Relaxed structures: amorphous SiO2/HfO2 with an oxide layer of 50% Ac and 50% Ga

Each slab has the added oxide between SiO2 below and HfO2 above. Learned potentials melted, quenched and relaxed it. DFT then relaxed only its middle, for up to 12 steps.

A slab (Ac4Ga4Hf24O108Si24), relaxed in r2SCAN:
164
Lattice="10.5 0 0 0 10.5 0 0 0 30" pbc="T T F"
O 4.485 0.013 5.143
O 4.401 7.62 5.205
O 4.502 2.638 5.689
Si 3.951 9.093 5.741
O 2.312 8.982 5.783
O 3.802 5.15 5.885
Si 5.057 1.201 6.139
O 6.688 1.162 6.304
O 2.048 3.235 6.517
Si 3.596 3.694 6.533
Si 4.222 6.594 6.486
O 0.42 6.954 6.919
Si 1.615 8.083 6.992
O 10.227 4.294 7.142
O 8.996 0.065 7.191
O 5.656 6.439 7.228
O 4.698 9.013 7.205
O 8.428 6.353 7.418
O 2.917 7.122 7.401
Si 7.608 0.792 7.62
Si 0.862 3.185 7.617
O 4.47 0.941 7.657
Si 9.959 5.845 7.658
O 0.477 1.61 7.8
O 0.916 9.347 7.793
Si 10.395 0.1 8.054
O 4.059 3.789 8.081
Si 6.963 6.134 8.12
O 6.933 4.547 8.411
Si 5.059 10.08 8.353
O 8.03 2.126 8.492
O 6.671 10.283 8.519
O 1.39 3.783 9.044
Si 7.187 3.224 9.291
O 10.297 5.823 9.262
O 5.763 2.521 9.546
O 6.974 7.034 9.469
O 3.977 9.718 9.465
Si 4.436 3.421 9.609
O 9.978 10.462 9.618
Si 0.907 4.965 10.092
O 4.848 4.797 10.404
O 2.206 5.909 10.429
O 1.648 0.925 10.649
O 3.469 2.631 10.613
O 7.918 3.461 10.712
Si 0.132 0.509 10.983
Si 6.786 7.528 10.989
O 5.486 8.498 11.036
Si 4.08 9.243 10.977
O 7.233 0.998 11.508
Si 2.886 1.449 11.544
O 9.777 1.771 11.542
O 2.939 8.236 11.51
O 0.334 4.557 11.575
O 7.93 8.366 11.725
O 3.943 0.151 11.781
Si 8.237 2.232 11.754
Si 2.608 6.678 11.8
Si 5.215 5.184 11.925
O 6.467 6.224 11.938
O 0.218 9.869 12.129
O 3.917 5.987 12.54
Ga 7.265 9.983 12.483
O 5.563 3.928 12.875
O 1.423 6.538 12.873
O 2.578 1.82 13.042
Si 0.558 5.148 13.117
O 8.023 2.853 13.254
O 6.029 9.356 13.632
Si 10.265 10.109 13.671
O 8.64 10.275 13.71
Si 6.713 3.511 13.983
O 9.767 5.476 14.028
O 1.496 4.214 14.066
O 0.338 0.998 14.297
Ac 3.996 10.261 14.473
Ga 1.606 2.395 14.642
Ac 7.8 7.555 14.554
O 10.481 8.767 14.555
O 7.124 4.855 14.766
O 6.122 2.305 14.94
O 2.75 8.369 15.29
O 3.191 1.962 15.549
Ac 3.508 6.096 15.639
O 5.704 7.231 15.934
Ac 8.65 1.031 16.009
Hf 10.212 4.933 16.075
Ga 4.733 2.647 16.163
O 1.023 6.434 16.243
O 0.68 3.101 16.284
Hf 1.024 8.555 16.311
O 7.621 9.245 16.286
O 5.227 4.407 16.563
Ga 7.13 4.86 16.685
O 8.606 6.145 16.749
O 4.722 10.12 16.738
O 0.276 10.413 16.69
O 8.431 3.451 16.923
Hf 6.06 8.674 17.331
O 2.993 4.446 17.786
O 2.368 9.215 17.947
O 4.713 2.139 17.95
O 10.379 4.77 18.14
O 10.324 8.337 18.11
O 8.763 0.719 18.33
Hf 1.414 3.333 18.32
Hf 3.865 0.369 18.508
O 1.916 1.327 18.531
O 6.769 4.624 18.578
O 4.503 7.714 18.578
Hf 4.823 4.12 18.743
Hf 0.261 10.375 18.702
O 7.31 7.486 18.798
Hf 9.314 6.777 18.895
O 5.936 10.123 18.952
Hf 8.604 3.566 19.071
Hf 2.586 7.886 19.511
O 10.317 2.572 19.717
O 1.125 6.579 19.839
Hf 7.581 0.189 19.996
O 7.395 2.281 20.15
O 4.448 5.587 20.114
O 8.966 5.195 20.171
Hf 5.795 7.382 20.235
O 1.407 9.358 20.219
O 2.031 3.74 20.267
O 9.53 10.269 20.413
O 4.789 3.045 20.489
O 3.774 0.475 20.55
O 9.605 7.695 20.948
O 7 8.824 21.049
O 3.904 8.052 21.143
Hf 0.729 2.733 21.537
Hf 3.516 4.417 21.576
Hf 0.383 6.219 21.768
Hf 6.168 2.605 21.89
O 6.619 6.446 21.861
Hf 0.252 9.54 21.907
O 6.968 0.56 22.02
O 2.424 5.93 22.165
Hf 3.327 0.839 22.4
O 0.017 4.264 22.447
O 10.475 1.096 22.543
Hf 8.189 7.882 22.482
O 2.575 2.767 22.573
O 7.997 2.971 22.738
O 5.209 4.391 22.674
O 2.042 9.894 22.704
O 0.955 7.805 22.952
Hf 3.046 7.963 22.955
O 9.132 9.562 23.099
O 5.043 1.582 23.224
O 9.253 6.304 23.188
Hf 6.083 10.147 23.637
Hf 8.765 1.22 23.658
Hf 5.851 6.104 23.697
O 4.163 9.696 23.656
O 6.649 8.175 23.808
Hf 8.889 4.347 23.873
O 4.096 6.836 24.2
O 7.235 5.106 24.672
O 7.323 0.528 24.828
O 9.488 2.691 24.777

A slab (Ac4Ga4Hf24O108Si24), relaxed in r2SCAN:
164
Lattice="10.5 0 0 0 10.5 0 0 0 29" pbc="T T F"
O 0.985 2.749 5.011
O 1.237 5.369 5.137
O 4.037 5.784 5.208
O 2.121 0.061 5.385
O 10.129 0.573 5.385
O 2.299 7.861 5.362
O 9.185 4.072 5.593
Si 1.067 1.28 5.72
Si 0.334 4.105 5.708
O 6.572 4.59 5.696
Si 2.515 6.272 5.685
O 8.583 8.67 5.69
O 7.373 2.01 5.772
O 6.233 7.219 5.756
Si 5.492 5.781 6.022
Si 7.741 3.559 6.224
O 6.373 9.893 6.229
Si 1.964 9.177 6.26
Si 9.562 9.841 6.298
Si 7.108 8.425 6.389
Si 7.122 0.737 6.788
O 0.416 9.106 6.81
O 8.574 0.166 7.315
O 1.441 1.63 7.289
O 0.587 4.054 7.308
O 2.531 6.176 7.303
O 5.068 5.57 7.583
O 2.905 9.26 7.586
O 7.752 3.458 7.88
O 3.155 3.699 7.853
O 7.347 8.009 7.948
O 6.284 1.317 8.044
Si 1.657 3.068 8.025
Si 3.575 5.255 8.137
Si 7.161 2.419 8.957
Si 2.167 8.939 9.04
O 1.407 7.497 9.207
Si 7.567 7.44 9.427
O 9.179 7.332 9.457
O 1.417 2.849 9.585
O 6.987 5.944 9.589
O 3.634 5.635 9.712
O 1.005 9.923 9.689
O 8.464 1.834 9.784
O 6.356 3.347 10.002
O 3.429 9.256 10.01
Si 0.12 6.998 10.118
O 0.268 5.463 10.54
O 6.803 8.396 10.534
Si 6.815 4.767 10.691
Si 2.081 2.704 11.072
Si 8.547 1.111 11.246
O 2.809 1.238 11.152
Si 0.505 9.563 11.22
O 3.318 3.683 11.345
Si 3.919 5.173 11.26
Si 3.304 10.215 11.314
O 7.14 0.352 11.351
Ga 9.919 4.106 11.401
O 0.086 8.022 11.385
O 9.801 0.098 11.476
O 8.2 4.702 11.544
O 5.534 5.182 11.6
Si 6.367 9.472 11.699
O 4.782 9.989 11.938
O 0.771 3.039 11.987
O 1.952 9.584 12.102
O 8.764 2.261 12.385
O 3.267 6.123 12.376
O 6.734 8.977 13.158
O 0.049 8.817 13.91
Ga 9.336 1.619 13.991
Ga 1.854 8.735 13.985
O 5.279 2.209 14.118
Si 3.365 6.079 14.055
Ac 7.071 6.849 14.294
O 4.712 6.801 14.548
O 2.119 7.022 14.528
O 0.309 0.906 14.601
O 3.238 4.556 14.585
O 2.918 10.085 14.568
O 8.091 0.535 14.783
Ac 5.469 0.102 14.875
Ga 4.262 3.185 15.194
Hf 9.537 9.67 15.31
O 6.888 4.901 15.456
O 8.923 7.895 16.043
Hf 1.988 0.437 16.249
O 3.789 1.583 16.325
O 6.387 8.138 16.298
O 1.107 2.23 16.788
O 0.26 9.939 16.781
O 4.941 3.726 16.901
Si 6.488 4.323 16.867
O 2.709 9.099 17.075
O 7.493 3.114 17.236
Ac 4.332 7.47 17.552
Ac 0.616 7.662 17.681
Hf 7.724 7.602 17.786
O 6.432 5.582 17.999
O 2.417 6.117 18.215
O 9.174 6.197 18.239
O 5.899 0.753 18.339
Hf 4.228 2.098 18.335
O 2.483 0.818 18.404
O 8.865 8.988 18.638
O 9.445 1.404 18.708
Hf 0.898 2.263 18.667
Hf 7.517 2.135 18.936
O 6.307 8.337 19.009
O 2.805 3.275 19.149
O 0.414 4.047 19.341
O 5.65 3.143 19.405
O 0.784 9.064 19.72
O 3.99 8.88 19.777
Hf 2.311 5.101 19.851
Hf 9.61 10.265 19.923
O 8.002 3.745 19.999
Hf 6.117 4.981 20.018
Hf 9.421 5.246 19.954
Hf 5.735 9.975 19.955
Hf 2.469 10.079 20.006
O 4.265 5.806 20.323
O 7.626 0.579 20.421
O 4.195 0.913 20.41
O 0.789 1.022 20.469
O 0.68 6.256 20.489
O 7.651 6.261 20.506
O 2.446 4.959 22.104
O 5.955 4.964 22.1
O 9.453 4.963 22.106
O 2.448 10.207 22.102
O 5.957 10.21 22.1
O 9.458 10.21 22.095
O 2.451 2.231 22.302
O 5.953 2.235 22.292
O 9.452 2.237 22.293
O 2.461 7.484 22.299
O 5.96 7.487 22.29
O 9.463 7.485 22.298
Hf 0.7 1.117 22.585
Hf 4.203 1.119 22.587
Hf 7.705 1.119 22.581
Hf 0.71 6.367 22.592
Hf 4.21 6.37 22.585
Hf 7.709 6.37 22.586
Hf 2.451 3.702 23.687
Hf 5.955 3.704 23.681
Hf 9.452 3.703 23.687
Hf 2.461 8.953 23.687
Hf 5.962 8.952 23.682
Hf 9.463 8.955 23.683
O 0.698 2.55 24.114
O 4.206 2.554 24.112
O 7.701 2.553 24.11
O 0.704 4.992 24.064
O 4.202 4.994 24.053
O 7.701 4.996 24.059
O 0.714 7.8 24.119
O 4.216 7.802 24.114
O 7.709 7.803 24.111
O 0.704 10.242 24.056
O 4.206 10.244 24.055
O 7.714 10.244 24.05

A slab (Ac4Ga4Hf24O108Si24), relaxed in r2SCAN:
164
Lattice="10.5 0 0 0 10.5 0 0 0 29" pbc="T T F"
O 5.09 1.649 5.216
O 2.459 2.173 5.232
O 3.092 10.142 5.199
O 7.808 2.2 5.481
O 2.63 7.328 5.505
Si 3.602 1.123 5.701
O 6.095 4.151 5.742
O 10.441 2.784 5.796
Si 6.279 2.517 5.933
O 2.141 4.635 5.889
O 9.418 0.23 5.959
O 0.182 6.115 5.951
Si 3.26 8.761 6.049
Si 1.507 3.139 6.128
Si 9.194 1.832 6.258
Si 1.749 6.162 6.282
O 4.846 8.746 6.272
O 8.343 5.433 6.388
O 9.32 8.074 6.516
Si 6.777 5.261 6.733
O 6.265 6.781 6.688
O 7.219 9.412 6.811
Si 9.443 6.507 6.887
Si 8.832 9.543 6.912
Si 6.088 8.315 7.178
O 3.617 1.126 7.332
O 6.202 2.205 7.532
O 2.619 8.9 7.527
O 1.699 2.822 7.723
O 8.988 1.961 7.882
O 1.749 6.509 7.889
O 6.53 4.688 8.233
Si 3.077 2.262 8.359
O 9.324 9.931 8.411
O 4.138 3.494 8.459
O 9.465 6.393 8.519
Si 5.746 3.326 8.61
Si 2.61 7.685 8.601
O 5.972 8.357 8.811
O 3.969 6.852 8.915
Si 9.288 0.916 9.091
O 0.123 1.557 9.783
O 2.971 1.555 9.803
O 10.3 4.269 9.927
Si 5.119 7.524 9.893
O 1.867 8.159 9.925
Si 9.528 5.696 9.992
O 6.124 2.927 10.102
O 8.216 0.843 10.312
Si 0.116 2.901 10.729
O 5.909 6.39 10.655
O 8.169 5.353 10.766
O 10.25 6.83 10.925
O 4.59 8.537 11.048
Si 1.183 7.517 11.233
Si 2.801 2.012 11.347
O 1.603 3.121 11.351
Si 5.782 3.003 11.675
Si 6.947 5.791 11.75
Si 8.316 1.356 11.858
O 4.254 2.485 11.89
O 9.506 2.508 11.881
O 2.078 6.482 12.028
O 0.772 8.876 12.06
O 2.153 0.849 12.266
O 6.848 1.95 12.323
O 6.123 4.461 12.27
Si 4.535 8.496 12.686
O 7.419 6.754 12.936
Si 1.725 9.923 12.945
O 8.561 0.261 12.99
O 3.12 9.16 13.099
O 4.488 6.941 13.269
Ga 3.044 5.787 13.358
O 5.747 9.171 13.488
Ac 9.181 8.456 13.643
O 2.983 4.047 13.719
O 0.721 10.247 14.13
O 10.2 4.134 14.201
Ac 6.605 0.798 14.823
Ac 0.557 2.159 14.759
O 5.612 2.932 14.854
O 0.163 6.887 14.864
Hf 4.021 3.758 15.423
Ga 9.693 5.311 15.393
Ac 5.94 7.375 15.355
O 3.157 5.939 15.557
Ga 1.724 7.21 15.687
O 2.478 8.814 15.695
O 7.9 9.159 15.668
O 8.876 1.915 15.931
O 8.113 6.125 15.9
O 2.926 2.278 16.024
O 5.038 9.939 16.258
O 9.935 4.655 17.233
Hf 3.455 9.5 17.199
O 4.732 4.554 17.251
O 1.52 6.998 17.519
O 6.995 0.694 17.585
O 4.201 7.567 17.589
O 6.849 7.55 17.697
Hf 8.086 9.311 17.654
O 2.146 0.568 17.788
Hf 8.382 2.227 17.769
O 2.086 4.04 17.753
O 7.364 4.021 17.806
Ga 2.892 2.316 17.944
Hf 3.192 5.788 17.923
Hf 8.349 5.914 17.966
O 9.401 7.834 18.068
O 9.531 0.121 18.164
O 4.579 2.256 18.746
O 9.94 2.46 19
Hf 5.783 4.104 19.065
Hf 0.512 4.174 19.06
O 4.494 9.548 19.134
Hf 0.666 0.633 19.172
Hf 5.763 0.631 19.22
Hf 0.506 7.426 19.188
Hf 5.53 7.645 19.21
O 4.53 5.802 19.45
O 9.776 5.758 19.49
O 1.844 2.349 19.647
O 7.018 5.846 19.608
O 1.39 9.254 19.597
O 7.051 9.356 19.583
O 7.006 2.31 19.671
O 1.86 5.835 19.653
O 0.613 0.586 21.282
O 5.863 0.581 21.294
O 0.609 4.081 21.282
O 5.859 4.075 21.296
O 0.611 7.583 21.284
O 5.86 7.572 21.295
O 3.142 0.58 21.478
O 8.391 0.578 21.488
O 3.138 4.085 21.48
O 8.385 4.076 21.496
O 3.14 7.583 21.48
O 8.389 7.578 21.491
Hf 2.025 2.332 21.761
Hf 7.274 2.326 21.782
Hf 2.024 5.833 21.764
Hf 7.274 5.827 21.782
Hf 2.025 9.332 21.764
Hf 7.277 9.328 21.778
Hf 4.609 0.579 22.875
Hf 9.866 0.579 22.873
Hf 4.607 4.08 22.876
Hf 9.866 4.077 22.874
Hf 4.607 7.579 22.876
Hf 9.864 7.579 22.874
O 0.661 2.332 23.24
O 0.66 5.83 23.241
O 0.659 9.334 23.239
O 5.903 9.328 23.245
O 3.462 2.331 23.291
O 5.904 2.326 23.255
O 8.719 2.326 23.308
O 3.462 5.833 23.295
O 5.905 5.824 23.255
O 8.72 5.83 23.304
O 3.461 9.331 23.298
O 8.718 9.33 23.304

A slab (Ac4Ga4Hf24O108Si24), relaxed in r2SCAN:
164
Lattice="10.5 0 0 0 10.5 0 0 0 29" pbc="T T F"
O 4.387 8.602 5.123
O 2.157 7.042 5.263
O 7.006 9.18 5.288
O 1.742 9.541 5.341
O 4.971 0.527 5.533
O 9.665 8.575 5.551
Si 2.89 8.423 5.699
Si 5.517 9.542 5.84
O 10.315 5.756 5.943
O 5.868 2.868 5.978
O 2.182 4.626 6.003
O 7.888 6.806 6.047
O 10.125 0.453 6.071
O 8.047 4.34 6.147
Si 8.16 8.385 6.122
Si 1.388 6 6.24
Si 0.329 9.527 6.161
O 3.144 2.26 6.286
Si 4.702 1.822 6.444
O 0.4 2.81 6.461
Si 8.85 5.644 6.611
Si 1.938 3.24 6.766
Si 7.188 3.207 6.869
Si 9.874 1.693 7.043
O 8.286 2.009 7.025
O 3.113 8.473 7.315
O 5.635 9.435 7.453
O 8.072 8.752 7.716
O 0.643 9.047 7.698
O 1.496 6.551 7.772
O 4.987 1.571 8.037
O 8.966 5.626 8.235
Si 1.843 8.073 8.24
O 6.578 3.609 8.339
O 1.97 3.516 8.35
O 10.328 1.296 8.527
Si 6.776 9.222 8.58
Si 5.527 2.664 9.14
O 7.342 10.427 9.539
O 6.04 8.193 9.612
Si 2.639 3.04 9.742
O 4.198 3.389 9.707
Si 9.105 5.664 9.814
O 2.148 8.074 9.809
O 2.135 1.484 9.93
Si 0.492 1.238 9.97
O 0.118 5.174 10.132
O 8.808 7.18 10.324
O 6.231 2.074 10.443
O 0.164 10.322 10.621
O 10.36 2.513 10.743
O 8.188 4.707 10.788
Si 6.851 0.673 10.937
O 2.051 3.772 11.092
Si 5.623 8.605 11.122
Si 0.428 3.97 11.17
Si 2.554 7.876 11.372
O 5.602 10.199 11.394
O 4.165 8.096 11.537
Si 8.454 7.576 11.852
O 2.315 6.398 11.97
O 6.888 8.076 12.047
Si 0.231 9.756 12.15
O 7.863 0.902 12.159
O 1.649 8.915 12.228
O 9.443 8.747 12.312
Si 8.553 4.707 12.407
O 10.143 4.287 12.547
O 8.541 6.289 12.83
O 4.498 4.947 12.959
O 0.244 0.482 13.154
Si 3.023 5.625 13.24
O 7.649 3.8 13.331
Ga 7.525 2.019 13.694
Ac 2.579 2.124 13.827
O 2.035 4.542 13.87
O 5.899 1.269 13.996
O 3.487 6.693 14.412
Ga 5.193 5.744 14.473
Ac 7.097 9.368 14.521
O 6.348 7.094 14.91
O 9.429 9.295 15.013
O 0.708 2.488 15.098
O 1.958 0.072 15.159
Hf 0.041 0.604 15.276
O 8.437 1.516 15.285
O 4.996 9.738 15.571
Ga 5.12 1.019 15.653
O 3.93 2.409 15.811
Ac 0.559 4.905 15.941
O 5.745 4.793 15.954
Ac 2.974 8.56 16.033
O 0.86 7.354 16.094
O 8.794 6.378 16.325
Ga 6.986 6.186 16.432
Hf 9.675 8.214 16.669
O 6.141 1.617 17.033
O 10.24 10.442 17.207
Hf 8.06 2.164 17.334
O 9.694 3.327 17.277
O 7.671 8.874 17.288
Hf 4.839 3.376 17.366
O 3.118 4.467 17.532
O 6.938 3.777 18.024
O 6.384 6.606 18.147
O 3.532 7.094 18.196
O 3.259 10.035 18.284
O 0.232 5.324 18.46
O 10.339 8.326 18.628
O 4.146 2.27 18.902
O 8.947 1.59 19.02
Hf 7.085 8.424 19.099
O 1.046 1.606 19.181
Hf 10.333 3.33 19.185
Hf 10.215 10.389 19.23
Hf 3.043 5.335 19.302
Hf 6.959 5.195 19.486
Hf 3.247 8.443 19.531
Hf 2.89 1.019 19.562
O 4.979 4.735 19.832
Hf 10.355 6.687 19.777
O 8.258 6.864 19.764
O 8.701 4.212 20.044
O 5.194 8.884 19.959
O 8.505 9.547 20.009
O 1.637 4.041 20.064
O 1.842 6.945 20.065
O 1.588 9.678 20.087
O 3.333 0.308 21.64
O 6.827 0.312 21.642
O 10.334 0.314 21.639
O 3.326 5.563 21.645
O 6.828 5.56 21.644
O 10.325 5.562 21.643
O 3.329 3.035 21.831
O 6.824 3.034 21.835
O 10.326 3.037 21.837
O 3.326 8.284 21.841
O 6.831 8.282 21.832
O 10.323 8.286 21.838
Hf 1.577 4.152 22.123
Hf 5.075 4.154 22.125
Hf 8.575 4.152 22.126
Hf 1.576 9.4 22.123
Hf 5.079 9.4 22.124
Hf 8.576 9.402 22.123
Hf 3.329 1.564 23.222
Hf 6.825 1.567 23.226
Hf 10.328 1.565 23.224
Hf 3.324 6.814 23.23
Hf 6.827 6.816 23.227
Hf 10.322 6.814 23.229
O 1.581 0.269 23.595
O 5.08 0.271 23.597
O 8.58 0.275 23.591
O 1.58 2.71 23.647
O 1.574 5.519 23.599
O 5.073 5.522 23.6
O 8.574 5.522 23.599
O 5.074 2.715 23.653
O 8.574 2.715 23.653
O 1.57 7.961 23.653
O 5.079 7.963 23.651
O 8.572 7.966 23.658

A slab (Ac4Ga4Hf24O108Si24), relaxed in r2SCAN:
164
Lattice="10.5 0 0 0 10.5 0 0 0 29" pbc="T T F"
O 1.002 2.716 5.229
O 2.104 0.169 5.292
O 9.487 4.816 5.347
O 2.278 7.878 5.251
O 1.642 5.239 5.358
O 3.65 2.209 5.495
O 10.461 9.365 5.554
Si 2.14 1.703 5.844
Si 0.465 4.179 5.771
Si 1.547 9.244 5.833
O 4.192 6.049 5.936
O 9.032 7.354 5.937
O 7.857 9.764 5.9
O 6.905 5.936 5.995
Si 2.596 6.413 5.956
O 5.622 3.816 6.093
Si 8.516 5.862 6.208
O 6.033 1.217 6.266
Si 4.952 2.414 6.442
Si 9.152 8.893 6.365
Si 5.515 5.344 6.609
Si 6.982 0.121 6.968
O 0.287 3.91 7.362
O 1.738 9.137 7.436
O 2.01 1.713 7.48
O 2.138 6.531 7.511
O 8.753 5.523 7.772
O 6.092 9.52 7.798
O 8.085 0.843 7.952
O 4.447 2.524 7.993
O 9.304 9.105 8.001
O 5.449 5.414 8.245
Si 2.284 7.912 8.333
O 3.814 0.083 8.36
Si 3.244 1.565 8.522
Si 9.769 4.477 8.462
O 3.886 8.082 8.582
Si 4.805 9.402 8.769
Si 8.61 10.144 9.067
O 8.97 3.438 9.366
O 0.257 5.359 9.415
O 1.408 8.036 9.671
Si 5.693 5.524 9.867
O 7.772 9.04 9.986
O 3.183 1.772 10.128
O 9.268 0.56 10.228
O 5.246 9.462 10.277
O 6.174 6.994 10.35
O 6.881 4.563 10.471
O 4.272 5.158 10.611
Si 8.321 3.883 10.793
Si 6.46 8.526 10.787
Si 0.423 5.29 10.991
Si 1.484 8.062 11.271
O 1.723 4.363 11.394
O 6.95 0.547 11.608
Si 8.513 0.99 11.631
O 9.458 4.827 11.567
O 8.238 2.602 11.704
O 3.053 7.994 11.669
Si 3.449 1.581 11.751
Si 3.322 4.544 11.778
O 0.736 6.668 11.758
O 0.679 9.222 12.032
O 3.906 3.104 12.23
O 2.016 1.197 12.296
O 4.554 0.559 12.417
O 6.273 8.747 12.411
Si 6.029 10.401 12.775
O 9.213 0.464 12.933
O 3.298 5.483 13.14
Ga 3.232 7.397 13.327
Si 0.328 9.101 13.644
Ga 0.976 1.576 13.672
O 10.146 2.79 13.798
O 9.521 8.239 13.918
O 1.639 8.122 14.16
O 6.56 0.031 14.287
Ac 0.517 4.794 14.466
O 0.552 10.47 14.56
O 2.065 2.663 14.907
O 4.211 7.498 14.865
Ac 8.658 1.249 15.217
O 6.996 5.535 15.315
Ac 7.656 8.043 15.303
Ac 4.613 5.015 15.418
O 3.17 10.176 15.564
Hf 2.681 8.292 16.027
O 1.98 6.252 16.148
Hf 3.014 1.473 16.19
O 4.655 2.739 16.167
O 9.701 3.622 16.299
O 9.533 6.316 16.296
Ga 8.309 4.867 16.44
O 9.103 9.579 16.498
O 7.163 3.985 17.635
O 1.123 8.293 17.64
O 1.541 1.303 17.672
O 9.46 1.372 17.729
Hf 0.578 6.242 17.68
O 6.206 8.008 17.662
O 3.721 8.444 17.719
O 6.652 1.008 17.799
O 4.138 0.986 17.937
O 1.628 4.444 17.918
O 4.627 4.946 17.915
Hf 10.365 10.056 17.955
Hf 5.441 2.755 18.09
Hf 0.028 3.04 18.305
Hf 5.384 9.809 18.373
O 9.627 5.019 18.604
Ga 5.446 6.586 18.601
Hf 8.004 1.002 19.421
O 3.872 2.946 19.426
Hf 2.953 4.763 19.433
Hf 2.587 8.263 19.438
O 9.169 9.915 19.414
Hf 2.714 1.128 19.484
Hf 7.915 4.455 19.522
O 9.123 2.778 19.737
O 1.376 6.452 19.662
O 3.897 6.614 19.653
O 1.35 9.971 19.746
O 6.693 6.057 19.808
O 3.893 9.847 19.799
O 1.347 2.769 19.899
O 6.558 2.848 19.866
O 6.525 10.066 19.916
O 7.762 1.121 21.54
O 7.765 4.628 21.542
O 7.764 8.12 21.546
O 2.515 1.125 21.552
O 2.518 4.623 21.558
O 2.515 8.118 21.552
O 5.235 1.114 21.74
O 10.491 1.124 21.741
O 5.241 4.617 21.749
O 10.492 4.62 21.746
O 5.239 8.114 21.746
O 10.49 8.122 21.74
Hf 1.109 2.872 22.04
Hf 6.352 2.866 22.024
Hf 1.109 6.371 22.037
Hf 6.358 6.367 22.034
Hf 1.107 9.871 22.031
Hf 6.353 9.866 22.029
Hf 3.771 1.113 23.137
Hf 9.018 1.121 23.125
Hf 3.774 4.614 23.142
Hf 9.019 4.62 23.129
Hf 3.771 8.113 23.137
Hf 9.022 8.121 23.128
O 2.479 2.865 23.515
O 7.727 2.873 23.491
O 2.479 6.373 23.514
O 7.729 6.372 23.508
O 2.479 9.87 23.503
O 7.727 9.877 23.498
O 4.923 2.86 23.559
O 10.167 2.869 23.561
O 4.923 6.362 23.564
O 10.168 6.373 23.555
O 4.922 9.863 23.562
O 10.168 9.871 23.554

A slab (Ac4Ga4Hf24O108Si24), relaxed in r2SCAN:
164
Lattice="10.5 0 0 0 10.5 0 0 0 29" pbc="T T F"
O 3.56 4.599 5.061
O 1.228 3.155 5.264
O 6.222 5.467 5.315
O 5.62 2.829 5.387
O 1.014 5.761 5.414
O 0.452 0.403 5.659
Si 5.069 4.354 5.708
Si 2.032 4.522 5.713
O 8.871 6.285 5.729
O 6.392 0.08 5.772
O 6.923 8.059 5.837
O 0.21 8.219 5.919
Si 7.275 6.494 6.07
Si 0.953 1.858 6.225
Si 10.4 6.647 6.215
Si 6.131 1.59 6.339
Si 10.399 9.663 6.591
Si 7.186 9.444 6.651
O 2.431 1.623 6.834
O 8.786 9.761 6.762
O 7.603 1.926 6.899
O 10.278 2.245 7.279
O 4.848 4.446 7.314
O 2.263 4.556 7.325
O 5.017 1.381 7.493
O 8.531 4.134 7.654
O 7.056 6.276 7.662
Si 8.781 2.547 7.786
O 0.083 6.417 7.825
Si 3.51 1.493 8.027
O 0.661 9.747 8.037
O 6.623 9.384 8.186
Si 3.548 4.322 8.284
Si 7.683 5.137 8.593
O 3.064 0.186 8.836
O 3.448 2.837 8.931
O 8.779 1.992 9.311
Si 10.123 6.554 9.355
O 3.388 5.36 9.502
Si 0.361 9.291 9.531
O 8.779 5.766 9.616
O 6.694 4.527 9.721
O 9.765 8.112 9.672
Si 6.565 9.517 9.759
O 1.735 8.523 9.908
O 5.367 0.08 10.215
O 0.808 5.905 10.237
Si 3.734 0.098 10.408
O 10.444 0.104 10.363
O 6.405 8.069 10.36
O 7.836 10.307 10.359
Si 9.037 0.922 10.527
Si 2.292 5.503 10.686
O 5.123 3.313 11.137
Si 6.271 4.452 11.327
O 3.308 1.281 11.398
Si 2.341 8.243 11.363
O 3.557 9.281 11.374
O 2.845 6.723 11.632
O 2.183 4.228 11.662
Ga 3.534 3.004 11.882
O 8.782 1.477 11.98
O 5.842 5.916 11.996
Ga 6.761 7.67 12.073
O 1.123 8.412 12.394
Ac 6.539 1.018 12.54
O 7.122 3.807 12.572
O 8.287 6.848 12.749
O 6.63 9.132 13.154
O 1.255 0.126 13.609
O 3.882 3.577 13.637
Si 0.888 9.07 13.843
Si 9.19 7.151 14.05
O 10.4 6.129 14.113
Ac 2.055 5.271 14.236
O 9.829 8.721 14.235
Ac 6.489 5.315 14.377
O 0.811 2.58 14.631
Si 1.561 1.135 14.845
O 1.94 8.336 14.861
O 6.246 0.673 15.019
O 3.156 1.284 15.128
O 4.257 6.604 15.134
Ga 4.044 2.853 15.302
O 8.092 7.123 15.285
O 5.871 3.169 15.691
O 8.256 1.8 16.033
Hf 9.89 3.078 16.013
Ac 7.738 9.377 16.015
O 0.844 0.355 16.056
Si 6.639 1.8 16.094
Hf 3.477 8.073 16.071
O 8.425 4.49 16.273
O 3.538 4.252 16.37
O 0.69 4.624 16.362
O 5.081 9.142 16.664
O 6.038 1.31 17.587
O 2.717 6.771 17.602
O 10.298 2.086 17.694
O 2.63 9.353 17.711
O 9.687 6.819 17.839
O 9.662 9.697 17.829
O 2.828 1.333 17.905
O 6.114 6.058 17.868
Hf 0.9 0.195 18.031
Hf 4.19 5.139 18.008
Hf 8.104 5.327 18.029
Hf 0.852 5.534 18.087
Hf 4.402 10.489 18.052
O 7.467 8.753 18.578
O 2.344 4.36 18.84
O 7.58 3.59 18.907
O 9.877 4.472 18.928
O 4.754 3.547 19.039
Hf 9.488 8.242 19.213
Ga 6.238 2.345 19.417
Hf 2.896 2.563 19.426
Hf 9.412 2.576 19.421
Hf 6.108 7.59 19.371
Hf 2.595 8.022 19.396
O 4.538 8.999 19.413
O 0.9 9.181 19.556
O 4.554 1.214 19.841
O 0.924 1.53 19.824
O 4.279 6.473 19.778
O 7.916 6.583 19.85
O 1.055 6.654 19.833
O 7.878 1.317 19.87
O 2.673 2.515 21.488
O 6.175 2.519 21.485
O 9.667 2.522 21.489
O 2.689 7.765 21.481
O 6.182 7.768 21.481
O 9.674 7.769 21.487
O 2.681 5.237 21.68
O 6.181 5.24 21.683
O 9.681 5.243 21.691
O 2.678 10.489 21.677
O 6.181 10.493 21.676
O 9.68 10.492 21.679
Hf 0.928 1.105 21.97
Hf 4.429 1.107 21.965
Hf 7.929 1.111 21.968
Hf 0.933 6.353 21.97
Hf 4.433 6.356 21.967
Hf 7.929 6.359 21.973
Hf 2.679 3.769 23.073
Hf 6.178 3.769 23.073
Hf 9.677 3.77 23.077
Hf 2.683 9.018 23.066
Hf 6.182 9.021 23.065
Hf 9.68 9.022 23.071
O 0.923 2.473 23.443
O 4.428 2.475 23.44
O 7.922 2.477 23.446
O 0.938 7.724 23.437
O 4.436 7.726 23.439
O 7.926 7.728 23.445
O 0.933 4.915 23.503
O 4.427 4.919 23.498
O 7.928 4.92 23.503
O 0.931 10.165 23.496
O 4.43 10.168 23.491
O 7.932 10.171 23.493
